Relaxed point defects in Hg4BeSe5 (I-4)

Each is one defect in a periodic cell, named by the atoms that it adds and removes. Nearby atoms may have rearranged, and its site needn't be the most stable one. Unless it was free, the lattice is the bulk crystal's, which may come from another functional.

One Se vacancy (Be5Hg20Se24, charge +2), loosely relaxed in r2SCAN+rVV10:
49
Lattice="0 9.3377 -5.9586 9.3377 0 -5.9586 -4.6689 -4.6689 -8.9379" pbc="T T T"
Hg 3.749 1.936 -17.957
Se -0.012 4.665 -16.406
Se 5.406 2.974 -16.157
Hg 2.347 -1.19 -15.164
Be 4.648 -4.661 -14.873
Hg 0.863 2.703 -14.885
Be 4.672 4.663 -14.863
Se 2.967 3.856 -13.656
Se -2.97 5.495 -13.674
Se 6.352 5.488 -13.672
Se -0.821 1.667 -13.177
Se 0.817 -1.709 -13.148
Be 0.006 0.002 -11.967
Hg 1.993 -3.813 -11.904
Hg -1.994 3.732 -11.933
Hg 7.312 3.799 -11.941
Hg 1.959 5.625 -11.899
Hg 5.596 7.331 -11.909
Hg 5.857 -2.337 -11.636
Hg 3.486 2.337 -11.639
Se -1.641 -0.838 -10.691
Se 1.683 0.761 -10.658
Se 7.659 8.533 -10.673
Se -0.015 4.655 -10.424
Se 3.834 -3.014 -10.163
Se 5.514 2.99 -10.161
Se 3.865 6.335 -10.198
Hg -2.321 1.19 -9.223
Hg -0.858 -2.695 -8.945
Hg 2.743 -0.891 -8.884
Hg 6.654 0.887 -8.878
Hg 0.975 2.714 -8.896
Be 4.698 4.693 -8.942
Hg -0.875 6.652 -8.919
Hg 2.684 8.386 -8.948
Se 3.027 3.883 -7.675
Se 6.353 5.517 -7.684
Se 4.69 0.023 -7.398
Se 0.814 -1.674 -7.228
Se -0.806 1.696 -7.199
Se 8.616 1.704 -7.223
Se 0.799 7.7 -7.207
Be 0.008 -0.014 -6.005
Hg 1.977 5.626 -5.999
Hg 3.665 1.993 -5.924
Se -1.674 -0.77 -4.71
Se 1.656 0.765 -4.707
Se 0.006 4.656 -4.528
Hg 0.959 2.717 -3.061

One Se vacancy (Be5Hg20Se24, charge -2), relaxed in r2SCAN+rVV10:
49
Lattice="0 9.3377 -5.9586 9.3377 0 -5.9586 -4.6689 -4.6689 -8.9379" pbc="T T T"
Be 4.682 4.684 -20.803
Hg 3.671 1.965 -17.809
Se 0.042 4.673 -16.326
Se 5.455 2.89 -16.029
Hg 1.011 2.673 -14.862
Be 4.648 4.728 -14.935
Hg 2.856 -0.955 -14.632
Se 3.073 3.879 -13.596
Se 6.365 5.431 -13.613
Se -3.033 5.455 -13.51
Se -0.79 1.631 -13.152
Se 0.715 -1.758 -13.095
Hg 3.462 1.134 -12.991
Hg 5.939 -1.257 -12.703
Hg 1.979 5.62 -11.926
Hg 5.653 7.38 -11.937
Be -0.016 -0.059 -11.827
Hg -2.003 3.64 -11.819
Hg 7.265 3.603 -11.814
Hg 2.103 -3.654 -11.749
Se 1.753 0.741 -10.707
Se 7.664 8.561 -10.597
Se -1.705 -0.686 -10.509
Se 5.205 2.925 -10.358
Se 0.01 4.671 -10.403
Se 4.165 -2.897 -10.348
Se 3.89 6.369 -10.205
Hg 2.728 -1.097 -9.031
Hg 1.016 2.608 -9.006
Be 4.709 4.64 -9.009
Hg -1.037 6.693 -8.992
Hg -0.993 -2.692 -8.901
Hg 6.598 1.228 -8.932
Hg 2.729 8.403 -8.886
Hg -3.085 0.827 -8.478
Se 3.008 3.9 -7.695
Se 6.324 5.385 -7.658
Se 4.677 -0.01 -7.481
Se 0.816 -1.625 -7.202
Se -0.722 1.721 -7.202
Se 0.765 7.688 -7.218
Se 8.561 1.742 -7.147
Hg 3.731 1.961 -5.997
Hg 1.953 5.612 -5.952
Be 0.034 0.079 -5.893
Se -1.663 -0.645 -4.628
Se 1.706 0.831 -4.622
Se -0.039 4.67 -4.461
Hg 1.052 2.777 -2.918

One Se vacancy (Be5Hg20Se24, charge -1, atomic moments summing to 0.7 μB), loosely relaxed in r2SCAN+rVV10:
49
Lattice="0 9.3377 -5.9586 9.3377 0 -5.9586 -4.6689 -4.6689 -8.9379" pbc="T T T"
Hg 3.752 1.994 -17.879
Se 0.018 4.678 -16.335
Se 5.479 2.88 -16.058
Be 4.661 4.679 -14.948
Be 4.663 -4.604 -14.849
Hg 0.996 2.724 -14.809
Hg 2.61 -0.901 -14.748
Se 3.143 3.741 -13.586
Se 6.36 5.416 -13.627
Se -3.056 5.561 -13.528
Se -0.831 1.693 -13.15
Se 0.7 -1.711 -13.057
Hg 3.746 0.986 -12.829
Hg 5.72 -1.285 -12.499
Hg 2.054 5.496 -11.952
Hg 5.633 7.361 -11.95
Be -0.038 0.028 -11.823
Hg 7.264 3.624 -11.823
Hg -2.021 3.749 -11.83
Hg 2.089 -3.694 -11.749
Se 1.768 0.805 -10.752
Se 7.648 8.578 -10.622
Se -1.728 -0.692 -10.504
Se 5.221 2.906 -10.354
Se 0.03 4.698 -10.423
Se 4.134 -2.893 -10.329
Se 3.908 6.329 -10.201
Hg 2.698 -1.024 -9.028
Hg 0.997 2.651 -9.007
Be 4.718 4.606 -8.986
Hg -1.026 6.683 -8.967
Hg -0.94 -2.677 -8.884
Hg 6.63 1.204 -8.93
Hg 2.724 8.359 -8.914
Hg -3.02 0.772 -8.481
Se 3.014 3.883 -7.681
Se 6.348 5.471 -7.675
Se 4.684 -0.005 -7.477
Se 0.862 -1.687 -7.176
Se -0.737 1.676 -7.231
Se 0.755 7.724 -7.216
Se 8.552 1.792 -7.134
Hg 3.737 1.946 -5.973
Hg 1.96 5.633 -5.986
Be 0.039 0.031 -5.921
Se -1.678 -0.683 -4.664
Se 1.692 0.81 -4.632
Se -0.023 4.671 -4.496
Hg 1.013 2.764 -2.938

One Hg vacancy (Be5Hg19Se25, charge -2), loosely relaxed in r2SCAN+rVV10:
49
Lattice="0 9.3377 -5.9586 9.3377 0 -5.9586 -4.6689 -4.6689 -8.9379" pbc="T T T"
Hg 3.746 2.02 -17.885
Se 0.021 4.721 -16.385
Se 5.476 2.988 -16.134
Hg 0.921 2.706 -14.899
Be 4.621 4.713 -14.926
Hg 2.848 -0.776 -14.771
Se 6.363 5.462 -13.669
Se 3.004 3.863 -13.609
Se 0.814 -1.664 -13.177
Se 4.818 -0.307 -13.171
Se -0.817 1.705 -13.151
Hg 3.825 1.823 -12.071
Hg -2.057 3.901 -12.015
Hg 5.63 7.391 -11.972
Be 0.003 0.002 -11.904
Hg 7.326 3.727 -11.919
Hg 1.934 5.62 -11.903
Hg 2.124 -3.632 -11.806
Se 1.713 0.748 -10.661
Se 7.648 8.571 -10.661
Se -1.662 -0.779 -10.607
Se -0.03 4.646 -10.42
Se 4.147 -2.948 -10.327
Se 5.435 2.966 -10.209
Se 3.9 6.348 -10.214
Hg -1.033 6.791 -9.126
Be -4.626 -4.664 -8.951
Hg 2.73 -1.183 -9.013
Hg 6.744 0.839 -9.037
Hg 0.958 2.635 -8.979
Be 4.679 4.655 -8.953
Hg 2.703 8.395 -8.91
Hg -1.132 -2.765 -8.813
Hg -2.855 0.884 -8.831
Se 2.991 3.879 -7.684
Se 6.364 5.45 -7.665
Se -3.217 -3.687 -7.554
Se 4.664 0.022 -7.513
Se 0.74 7.637 -7.263
Se 0.784 -1.662 -7.245
Se -0.782 1.684 -7.234
Se 8.5 1.678 -7.216
Hg 3.785 1.968 -5.961
Hg 1.972 5.624 -5.955
Be -0.016 0.012 -5.923
Se -1.816 -0.817 -4.931
Se 1.695 0.804 -4.695
Se -0.004 4.659 -4.463
Hg 0.966 2.687 -2.915

One interstitial Se atom (Be5Hg20Se26, charge -2), loosely relaxed in r2SCAN+rVV10:
51
Lattice="0 9.3377 -5.9586 9.3377 0 -5.9586 -4.6689 -4.6689 -8.9379" pbc="T T T"
Be 4.683 4.58 -20.699
Hg 3.771 1.969 -18
Se -0.153 4.636 -16.331
Se 5.415 3.019 -16.205
Hg 2.816 -0.898 -15.286
Hg 0.973 2.672 -14.899
Be 4.594 4.646 -14.914
Se 4.601 -0.11 -13.611
Se 2.97 3.856 -13.606
Se -2.981 5.478 -13.573
Se 6.218 5.382 -13.537
Se 1.043 -1.546 -13.184
Se -0.714 1.619 -13.15
Hg 3.952 1.903 -12.024
Hg 1.775 -3.726 -11.884
Be 0.1 -0.009 -11.881
Hg 7.401 3.582 -11.873
Hg -1.931 3.666 -11.93
Hg 1.907 5.647 -11.906
Hg 5.519 7.404 -11.877
Hg 5.563 -2.146 -11.739
Se 7.038 -0.07 -11.463
Se -1.651 -0.743 -10.679
Se 1.801 0.82 -10.711
Se 7.568 8.612 -10.57
Se -0.053 4.708 -10.444
Se 5.47 2.965 -10.152
Se 3.816 6.4 -10.213
Se 3.725 -3.024 -10.131
Hg 1.07 2.789 -9.086
Be 4.667 4.721 -9.113
Hg 6.914 0.521 -9
Hg -0.984 -2.593 -8.92
Hg 2.749 -0.795 -8.886
Hg -2.683 1.043 -8.887
Hg -1.233 6.66 -8.72
Hg 2.476 8.164 -8.527
Se 3.068 3.955 -7.772
Se 6.29 5.547 -7.806
Se 4.809 0.054 -7.482
Se -0.644 1.777 -7.413
Se 0.816 -1.632 -7.281
Se 8.629 1.529 -7.233
Se 0.664 7.341 -6.619
Hg 4.075 2.211 -6.026
Be -0.009 -0.031 -5.902
Hg 2.026 5.238 -5.712
Se 1.897 1.152 -5.12
Se -0.035 4.474 -4.27
Se 0.273 -0.976 -3.878
Hg 1.175 2.378 -2.973

One interstitial Hg atom (Be5Hg21Se25, charge +2), loosely relaxed in r2SCAN+rVV10:
51
Lattice="0 9.3377 -5.9586 9.3377 0 -5.9586 -4.6689 -4.6689 -8.9379" pbc="T T T"
Hg 3.71 2.038 -17.83
Se 0.094 4.727 -16.378
Se 5.473 2.993 -16.124
Se 3.875 6.322 -16.101
Hg 0.859 2.667 -14.935
Be 4.58 4.61 -14.851
Hg 2.743 -0.827 -14.832
Se 2.876 3.897 -13.635
Se -2.901 5.519 -13.604
Se 4.766 -0.001 -13.385
Se 6.098 5.426 -13.401
Se -0.843 1.577 -13.27
Se 0.804 -1.68 -13.25
Hg -2.082 3.554 -12.065
Be 0.008 -0.028 -11.978
Hg 3.758 2.017 -12.029
Hg 2.241 5.916 -12.027
Hg 2.022 -3.629 -11.938
Hg 5.529 -2.065 -11.886
Hg 7.397 3.583 -11.866
Hg 5.705 7.654 -11.74
Se 1.748 0.721 -10.807
Se 0.178 4.525 -10.807
Se -1.633 -0.793 -10.688
Se 7.813 8.642 -10.609
Se 5.415 3.047 -10.237
Se 3.952 6.468 -10.165
Hg 1.089 2.62 -9.132
Hg -1.403 5.235 -9.077
Hg -0.89 -2.652 -8.957
Hg 2.642 -0.938 -9.006
Hg -2.646 0.913 -8.975
Be 4.724 4.74 -8.981
Be -4.545 -4.58 -8.917
Hg 2.792 8.59 -8.93
Hg 6.615 1.246 -8.759
Se 3.062 3.811 -7.806
Se 6.377 5.475 -7.686
Se 4.688 -0.056 -7.544
Se -0.692 1.787 -7.369
Se 0.793 -1.578 -7.233
Se 8.636 1.762 -7.18
Se 1.006 7.686 -7.049
Be 0.032 0.158 -6.053
Hg 3.817 1.916 -6.039
Hg 1.993 5.185 -5.942
Se -1.809 -0.446 -4.899
Se 1.7 0.874 -4.744
Se -0.054 4.723 -4.463
Hg -0.519 -1.301 -2.993
Hg 0.974 2.766 -3.008

One interstitial Be atom (Be6Hg20Se25, charge +2), relaxed in r2SCAN+rVV10:
51
Lattice="0 9.3377 -5.9586 9.3377 0 -5.9586 -4.6689 -4.6689 -8.9379" pbc="T T T"
Hg 3.501 2.16 -17.706
Se 0.058 4.727 -16.4
Se 5.47 3.052 -16.23
Hg 0.931 2.69 -14.934
Be 4.639 4.684 -14.924
Hg 2.715 -0.917 -14.77
Se 2.973 3.888 -13.678
Se -3 5.456 -13.665
Se 6.313 5.556 -13.729
Se 4.685 0.021 -13.308
Se 0.765 -1.689 -13.163
Se -0.806 1.66 -13.228
Hg 2.03 -3.722 -11.993
Be 0.02 0.034 -11.963
Hg -1.933 3.732 -11.999
Hg 5.54 7.42 -11.975
Hg 5.654 -2.033 -11.904
Hg 3.656 2.064 -11.929
Hg 7.025 3.943 -11.89
Hg 1.953 5.576 -11.911
Se 1.682 0.784 -10.688
Se 7.652 8.481 -10.698
Se -1.529 -0.762 -10.54
Se 0.002 4.609 -10.441
Se 3.867 -2.994 -10.235
Se 3.886 6.342 -10.235
Se 5.401 2.936 -10.15
Hg -2.993 0.869 -9.121
Hg -0.911 6.615 -9.058
Hg 2.686 -0.955 -8.997
Hg 0.968 2.634 -8.954
Be 4.656 4.667 -8.965
Hg 6.636 0.854 -8.95
Hg -0.865 -2.748 -8.799
Hg 2.8 8.119 -8.636
Se 2.971 3.907 -7.707
Se 6.344 5.391 -7.663
Se 4.621 0.036 -7.481
Se 0.868 -1.657 -7.191
Se 8.445 1.635 -7.159
Se 0.701 7.622 -7.22
Se -0.797 1.727 -7.142
Be 0.028 -0.02 -5.965
Hg 3.753 2.023 -6
Hg 1.947 5.622 -5.953
Be -0.003 9.325 -5.957
Be 0.363 2.473 -5.456
Se -1.658 -0.799 -4.724
Se 1.64 0.896 -4.639
Se 0.012 4.398 -4.533
Hg 1.04 2.719 -2.52

Se in place of one Hg atom (Be5Hg19Se26, charge +2), relaxed in r2SCAN+rVV10:
50
Lattice="0 9.3377 -5.9586 9.3377 0 -5.9586 -4.6689 -4.6689 -8.9379" pbc="T T T"
Hg 3.662 1.948 -17.935
Se -0.047 4.632 -16.346
Se 5.408 2.94 -16.168
Hg 2.602 -1.135 -14.916
Hg 0.933 2.646 -14.892
Be 4.728 4.652 -14.92
Se 3.016 3.876 -13.694
Se -3.019 5.507 -13.654
Se 6.357 5.476 -13.661
Se 4.762 -0.182 -13.29
Se 0.749 -1.676 -13.152
Se -0.832 1.722 -13.173
Se 5.657 -1.942 -12.009
Hg 1.882 -3.761 -11.904
Be -0.043 0.034 -11.947
Hg 7.387 3.769 -11.947
Hg 2.055 5.597 -11.911
Hg 5.592 7.314 -11.899
Hg 3.623 2.113 -11.812
Hg -1.991 3.734 -11.83
Se -1.697 -0.814 -10.683
Se 1.644 0.805 -10.686
Se 7.615 8.559 -10.642
Se 0.022 4.72 -10.452
Se 3.843 -3.002 -10.226
Se 5.492 3.024 -10.225
Se 3.888 6.344 -10.152
Hg -0.826 -2.637 -8.983
Hg -2.546 1.029 -9.024
Hg 0.952 2.745 -8.956
Hg 2.696 -0.846 -8.941
Hg 6.555 0.977 -8.92
Be 4.698 4.668 -8.913
Hg -0.914 6.649 -8.91
Hg 2.658 8.387 -8.932
Se 3.012 3.868 -7.683
Se 6.386 5.42 -7.625
Se 4.666 -0.023 -7.417
Se 8.55 1.65 -7.274
Se 0.84 -1.696 -7.218
Se -0.771 1.693 -7.235
Se 0.789 7.687 -7.173
Be 0.032 0.004 -6.022
Be 9.245 0 -5.966
Hg 3.692 1.975 -5.956
Hg 1.998 5.595 -5.982
Se -1.619 -0.733 -4.675
Se 1.657 0.764 -4.704
Se 0.015 4.678 -4.498
Hg 0.93 2.699 -3.044

Se in place of one Hg atom (Be5Hg19Se26, charge +1, atomic moments summing to 0.7 μB), relaxed in r2SCAN+rVV10:
50
Lattice="0 9.3377 -5.9586 9.3377 0 -5.9586 -4.6689 -4.6689 -8.9379" pbc="T T T"
Hg 3.663 1.965 -17.902
Se 0.003 4.638 -16.393
Se 5.402 2.967 -16.161
Se 3.938 6.287 -16.176
Hg 2.671 -1.1 -14.869
Hg 0.882 2.66 -14.88
Be 4.625 4.634 -14.875
Se -3.07 5.397 -13.712
Se 2.962 3.838 -13.621
Se 6.294 5.457 -13.64
Se 4.812 0.056 -13.35
Se -0.845 1.682 -13.154
Se 0.809 -1.702 -13.133
Se 5.976 -1.596 -12.146
Hg 7.378 3.758 -11.962
Be 9.272 9.263 -11.979
Hg 2.033 -3.763 -11.856
Be -0.008 0.009 -11.937
Hg -2.056 3.773 -11.91
Hg 2.004 5.646 -11.9
Hg 5.585 7.354 -11.908
Hg 3.583 2.089 -11.758
Se -1.646 -0.85 -10.661
Se 7.623 8.53 -10.678
Se 1.656 0.738 -10.624
Se -0.016 4.653 -10.477
Se 5.484 3.04 -10.217
Se 3.883 6.337 -10.166
Hg -2.535 1.04 -9.091
Hg 2.681 -1.115 -8.988
Hg 0.998 2.721 -8.955
Hg -1.013 6.564 -8.985
Hg -0.964 -2.765 -8.913
Be 4.701 4.676 -8.908
Hg 2.675 8.389 -8.914
Hg 6.508 1.082 -8.761
Se 3.017 3.879 -7.669
Se 6.383 5.421 -7.604
Se 4.576 -0.036 -7.433
Se -0.765 1.707 -7.254
Se 8.597 1.665 -7.257
Se 0.718 7.617 -7.285
Se 0.762 -1.691 -7.222
Be 0.033 0.04 -6.015
Hg 1.967 5.619 -5.972
Hg 3.743 1.992 -5.94
Se 1.683 0.772 -4.711
Se -1.649 -0.607 -4.633
Se -0.011 4.681 -4.487
Hg 0.98 2.719 -3.051

Se in place of one Be atom (Be4Hg20Se26, charge +2), loosely relaxed in r2SCAN+rVV10:
50
Lattice="0 9.3377 -5.9586 9.3377 0 -5.9586 -4.6689 -4.6689 -8.9379" pbc="T T T"
Hg 3.773 1.933 -17.855
Se -0.102 4.648 -16.343
Se 5.431 2.975 -16.156
Hg 0.996 2.727 -14.886
Be 4.667 4.663 -14.921
Hg 2.539 -0.666 -14.743
Se 3.018 3.866 -13.652
Se 6.365 5.407 -13.685
Se -2.75 5.552 -13.512
Se 4.668 0.001 -13.399
Se -0.749 1.665 -13.205
Se 0.742 -1.689 -13.147
Hg 7.32 3.67 -11.951
Hg 5.423 7.181 -12.019
Be -0.005 0.015 -11.917
Hg 3.727 1.99 -11.911
Hg 1.949 5.537 -11.939
Hg 5.533 -1.899 -11.826
Hg -1.946 3.548 -11.813
Hg 1.884 -3.594 -11.713
Se -1.695 -0.72 -10.659
Se 1.691 0.779 -10.687
Se 7.38 8.521 -10.54
Se 0.016 4.619 -10.424
Se 5.459 3.003 -10.213
Se 3.815 6.296 -10.184
Se 3.869 -2.973 -10.146
Hg -1.036 6.616 -9.054
Hg -0.729 -2.533 -9.044
Hg 6.623 0.94 -8.998
Be 4.665 4.652 -8.952
Hg 2.696 8.449 -9.045
Hg 2.724 -0.828 -8.897
Hg -2.7 0.959 -8.884
Hg 0.954 2.628 -8.948
Se 3.032 3.77 -7.72
Se 6.308 5.516 -7.718
Se 4.759 -0.031 -7.436
Se 8.458 2.007 -7.316
Se 0.902 7.369 -7.322
Se 0.86 -1.66 -7.181
Se -0.78 1.671 -7.227
Be 0.002 0.01 -5.987
Se 9.332 0.028 -5.972
Hg 3.782 1.915 -5.977
Hg 2.11 5.322 -5.859
Se -1.659 -0.766 -4.712
Se 1.667 0.823 -4.732
Se -0.052 4.707 -4.54
Hg 1.064 2.784 -3.102

Se in place of one Be atom (Be4Hg20Se26, charge +1, atomic moments summing to 0.7 μB), relaxed in r2SCAN+rVV10:
50
Lattice="0 9.3377 -5.9586 9.3377 0 -5.9586 -4.6689 -4.6689 -8.9379" pbc="T T T"
Hg 3.639 2.08 -17.975
Se -0.158 4.717 -16.379
Se 5.355 2.938 -16.159
Hg 0.877 2.797 -14.929
Be 4.629 4.649 -14.916
Hg 2.459 -0.594 -14.717
Se 2.974 3.836 -13.653
Se 6.316 5.386 -13.675
Se 4.651 -0.013 -13.377
Se -2.656 5.615 -13.37
Se -0.782 1.639 -13.212
Se 0.768 -1.711 -13.087
Hg 1.92 5.534 -11.954
Hg 1.907 -3.873 -11.866
Be -0.018 0.005 -11.908
Hg 3.762 1.998 -11.898
Hg 7.361 3.683 -11.936
Hg 5.535 7.197 -11.923
Hg -1.971 3.483 -11.759
Hg 5.495 -1.898 -11.747
Se 1.672 0.817 -10.692
Se 7.495 8.553 -10.731
Se -1.693 -0.745 -10.649
Se -0.005 4.617 -10.419
Se 3.776 -3.027 -10.169
Se 5.49 2.99 -10.197
Se 3.819 6.241 -10.212
Se -4.173 -4.386 -9.259
Hg 2.729 -0.836 -8.976
Hg -1.086 6.609 -9.042
Hg 2.651 8.302 -9.022
Hg -0.746 -2.503 -8.94
Hg -2.731 0.941 -8.903
Hg 6.673 0.966 -8.888
Hg 0.951 2.66 -8.919
Be 4.665 4.631 -8.943
Se 3.076 3.698 -7.697
Se 6.281 5.56 -7.721
Se 4.733 -0.08 -7.452
Se 0.879 7.279 -7.356
Se 8.44 2.146 -7.29
Se 0.921 -1.611 -7.157
Se -0.795 1.653 -7.227
Be 0.022 0.025 -5.944
Hg 3.835 1.846 -5.906
Hg 2.088 5.301 -5.926
Se -1.67 -0.736 -4.682
Se 1.683 0.81 -4.668
Se -0.044 4.746 -4.523
Hg 0.995 2.8 -3.098

Hg in place of one Se atom (Be5Hg21Se24, charge -2), relaxed in r2SCAN+rVV10:
50
Lattice="0 9.3377 -5.9586 9.3377 0 -5.9586 -4.6689 -4.6689 -8.9379" pbc="T T T"
Hg 3.885 1.924 -17.834
Se 1.654 1.002 -16.479
Se 0.006 4.653 -16.397
Se 5.472 3.018 -16.07
Hg 2.593 -1.078 -15.123
Be 4.651 4.806 -14.924
Hg 1.026 2.846 -14.679
Se -2.936 5.41 -13.705
Se 6.363 5.506 -13.698
Se 4.59 -0.085 -13.649
Se 3.126 3.933 -13.57
Se 0.777 -1.67 -13.237
Se -0.819 1.702 -13.162
Hg 5.526 -1.982 -12.125
Hg 1.945 -3.722 -11.956
Be 0.045 0.038 -11.959
Hg 4.414 1.982 -11.854
Hg 2.003 5.636 -11.943
Hg 5.704 7.3 -11.883
Hg 6.788 3.416 -11.84
Hg -2.01 3.726 -11.849
Se 1.887 0.835 -10.93
Se -1.66 -0.735 -10.723
Se 7.72 8.535 -10.63
Se 0.039 4.673 -10.458
Se 3.878 -2.934 -10.295
Se 3.911 6.344 -10.159
Hg 5.404 2.879 -9.258
Hg 2.626 -0.86 -9.081
Hg 1.032 2.552 -9.149
Hg -0.92 -2.649 -9.047
Hg -0.914 6.622 -8.954
Hg 2.671 8.432 -8.966
Hg 6.755 0.324 -8.825
Hg -2.582 0.904 -8.814
Be 4.512 5.01 -8.529
Se 2.795 4.049 -7.589
Se 4.604 -0.067 -7.408
Se 0.824 -1.668 -7.295
Se 8.57 1.58 -7.332
Se -0.636 1.775 -7.269
Se 0.787 7.685 -7.241
Be 0.065 0.05 -6.082
Hg 3.707 2.084 -6.07
Be 0.006 9.335 -5.962
Hg 1.712 5.653 -5.695
Se -1.631 -0.884 -4.93
Se 1.7 0.804 -4.764
Se -0.406 4.571 -4.545
Hg 0.954 2.806 -3.116

Hg in place of one Se atom (Be5Hg21Se24, charge -4), relaxed in r2SCAN+rVV10:
50
Lattice="0 9.3377 -5.9586 9.3377 0 -5.9586 -4.6689 -4.6689 -8.9379" pbc="T T T"
Hg 3.743 1.982 -17.853
Se 1.565 0.937 -16.474
Se -0.001 4.651 -16.447
Se 5.421 2.967 -16.06
Hg 2.624 -1.133 -15.15
Be 4.684 4.802 -14.941
Be -4.615 4.68 -14.814
Hg 0.906 2.78 -14.717
Se 2.964 4.081 -13.726
Se -2.856 5.382 -13.631
Se 4.496 -0.019 -13.533
Se 6.319 5.371 -13.542
Se 0.744 -1.689 -13.251
Se -0.826 1.705 -13.043
Hg 5.663 -1.877 -12.138
Hg 5.42 7.36 -11.969
Hg 1.999 -3.667 -11.936
Be 0.043 -0.019 -11.927
Hg 4.19 2.323 -11.931
Hg 6.895 3.054 -11.832
Hg 1.966 5.616 -11.837
Hg -1.98 3.776 -11.708
Se 1.891 0.763 -10.932
Se -1.665 -0.808 -10.694
Se 7.668 8.553 -10.649
Se 3.996 -2.922 -10.338
Se 0.054 4.663 -10.298
Se 3.804 6.425 -10.066
Hg 6.993 0.941 -9.685
Hg 5.249 3 -9.345
Hg 2.932 -0.755 -9.053
Hg 1.179 2.544 -9.142
Hg -0.822 -2.69 -8.981
Hg 2.571 8.55 -8.986
Hg -2.694 0.81 -8.809
Hg -1.045 6.624 -8.697
Be 4.363 4.936 -8.546
Se 4.953 0.053 -7.573
Se 1.054 -1.694 -7.411
Se -0.603 1.577 -7.385
Se 2.693 4.086 -7.413
Se 8.612 1.522 -7.245
Se 0.813 7.695 -7.163
Be 0.134 -0.122 -6.159
Hg 3.744 1.941 -6.183
Hg 1.651 5.687 -5.508
Se -1.383 -1.245 -4.984
Se 1.645 0.872 -4.814
Se -0.475 4.54 -4.473
Hg 0.868 2.786 -2.997

Hg in place of one Se atom (Be5Hg21Se24, charge -3, atomic moments summing to 0.6 μB), loosely relaxed in r2SCAN+rVV10:
50
Lattice="0 9.3377 -5.9586 9.3377 0 -5.9586 -4.6689 -4.6689 -8.9379" pbc="T T T"
Hg 3.701 1.989 -17.838
Se -0.008 4.659 -16.441
Se 5.421 2.97 -16.086
Hg 2.641 -1.08 -15.069
Be 4.676 4.767 -14.93
Hg 0.884 2.77 -14.751
Be -4.627 4.663 -14.833
Se 2.941 4.05 -13.727
Se -2.884 5.389 -13.64
Se 4.524 0.003 -13.497
Se 6.309 5.339 -13.512
Se 0.751 -1.69 -13.231
Se -0.848 1.687 -13.085
Hg 5.647 -1.907 -12.116
Hg 4.205 2.36 -11.963
Hg 5.498 7.398 -12.005
Hg 2.006 -3.67 -11.912
Be 0.052 -0.003 -11.925
Hg 1.964 5.62 -11.852
Hg 6.935 2.995 -11.825
Hg -1.983 3.769 -11.753
Se 1.902 0.765 -10.913
Se -1.653 -0.805 -10.698
Se 7.654 8.552 -10.648
Se 3.983 -2.931 -10.296
Se 0.042 4.649 -10.325
Se 3.821 6.439 -10.116
Hg 7.139 1.054 -9.606
Hg 5.253 3.003 -9.379
Hg 1.141 2.534 -9.148
Hg -0.854 -2.686 -8.98
Hg 2.907 -0.78 -9.005
Hg 2.582 8.539 -8.972
Hg -2.707 0.816 -8.853
Hg -1.047 6.561 -8.708
Be 4.35 4.946 -8.582
Se 4.951 0.103 -7.603
Se 6.221 5.577 -7.557
Se 2.709 4.04 -7.451
Se 1.006 -1.697 -7.386
Se -0.616 1.549 -7.391
Se 8.63 1.579 -7.208
Se 0.797 7.681 -7.179
Be 0.106 -0.125 -6.127
Hg 3.754 1.936 -6.128
Hg 1.675 5.651 -5.599
Se -1.431 -1.195 -4.908
Se 1.642 0.859 -4.804
Se -0.427 4.576 -4.478
Hg 0.88 2.796 -3.011

Be in place of one Se atom (Be6Hg20Se24, charge +2), loosely relaxed in r2SCAN+rVV10:
50
Lattice="0 9.3377 -5.9586 9.3377 0 -5.9586 -4.6689 -4.6689 -8.9379" pbc="T T T"
Hg 3.782 1.911 -18.019
Se -0.025 4.694 -16.337
Se 5.449 2.935 -16.196
Se 4.014 6.272 -16.185
Hg 2.445 -1.181 -15.333
Hg 0.918 2.706 -14.858
Be 4.726 4.597 -14.863
Se 6.41 5.451 -13.688
Se 3.135 3.635 -13.615
Se 1.154 -1.57 -13.07
Se -0.764 1.845 -13.034
Hg 5.044 -0.945 -11.994
Hg 3.972 1.734 -11.969
Hg 7.311 3.747 -11.954
Hg 2.082 5.409 -11.979
Be 2.653 -0.522 -11.947
Be 0.065 0.082 -11.92
Hg -2.146 4.097 -11.927
Hg 5.654 7.321 -11.941
Hg 2.075 -4.004 -11.749
Se -1.515 -0.915 -10.688
Se 7.687 8.541 -10.71
Se 1.708 0.804 -10.509
Se 0.017 4.68 -10.478
Se 3.899 6.306 -10.264
Se 5.522 2.945 -10.185
Hg -2.294 1.142 -9.33
Hg 6.871 0.873 -9.071
Be 4.727 4.679 -9.007
Hg -0.903 6.709 -9
Be -4.603 -4.598 -8.9
Hg 2.76 8.302 -8.934
Hg -1.058 -2.795 -8.752
Hg 2.752 -1.237 -8.814
Hg 0.868 3.103 -8.607
Se 6.355 5.552 -7.738
Se 4.822 -0.053 -7.568
Se 3.113 4.014 -7.567
Se -3.249 -3.492 -7.52
Se 8.685 1.686 -7.312
Se 0.82 -1.801 -7.173
Se -0.797 1.617 -7.234
Se 0.801 7.726 -7.226
Hg 3.388 1.714 -6.38
Be 0.025 -0.08 -5.973
Hg 2.065 5.836 -5.818
Se -1.758 -0.897 -4.893
Se 1.681 0.719 -4.69
Se 0.045 4.633 -4.593
Hg 1.091 2.786 -3.08
